Relaxed surfaces of AlCuTe4Ta4 (P422)

Miller indices refer to the conventional cell with roughly a = 11.0 Å, c = 4.8 Å. A slab's termination, or an adsorbate's site, needn't be the most stable one. Unless it was free, the lattice is the bulk crystal's, which may come from another functional.

A (111) slab (6 Al, 6 Cu, 24 Ta and 24 Te atoms), relaxed in r2SCAN+rVV10 with the first 22 atoms held:
60
Lattice="11.4525 0 0 2.0634 11.2651 0 0 0 27.1284" pbc="T T F"
Te 3.456 4.764 11.502
Te 12.152 8.245 11.575
Ta 7.05 8.676 11.987
Te 11.195 4.472 12.19
Ta 6.03 3.823 12.29
Al 7.326 6.106 12.478
Ta 9.804 6.969 12.665
Te 8.236 2.005 12.765
Ta 4.847 6.84 12.968
Te 4.352 1.744 13.38
Te 9.342 9.67 13.453
Ta 8.784 4.522 13.989
Ta 3.804 4.373 14.34
Te 5.309 9.284 14.364
Al 6.294 5.246 14.503
Cu 12.02 5.246 14.503
Cu 7.326 10.878 14.503
Te 2.499 6.942 14.643
Ta 7.601 7.538 14.667
Ta 6.558 2.666 15.017
Te 1.393 3.044 15.553
Te 10.088 6.525 15.627
Te 5.611 6.626 7.413
Te 1.621 6.554 7.955
Al 9.453 7.796 8.108
Ta 7.962 5.527 8.404
Ta 9.221 10.366 8.36
Te 10.199 3.882 8.551
Te 9.579 0.262 8.828
Ta 7.007 8.501 8.945
Ta 11.785 8.73 8.909
Te 6.453 3.378 9.41
Ta 10.877 6.277 9.877
Ta 5.908 6.12 10.272
Cu 2.608 6.927 10.283
Te 7.328 11.035 10.276
Cu 7.605 1.075 10.359
Al 8.422 6.977 10.456
Te 4.567 8.677 10.509
Ta 9.638 9.249 10.662
Ta 8.652 4.414 10.944
Ta 4.957 6.939 16.088
Ta 3.974 2.109 16.243
Te 9.089 2.732 16.401
Al 5.208 4.348 16.533
Ta 7.696 5.224 16.702
Te 6.232 0.247 16.824
Ta 2.814 5.052 17.121
Te 7.165 8.002 17.558
Cu 4.883 9.369 17.623
Cu 10.01 4.865 17.917
Ta 6.648 2.795 17.979
Ta 1.846 2.582 18.199
Ta 4.162 0.884 18.521
Ta 5.684 5.772 18.585
Te 3.42 7.418 18.558
Al 4.226 3.463 18.845
Te 3.719 11.192 19.004
Te 12.175 4.845 19.167
Te 8.023 4.64 19.605
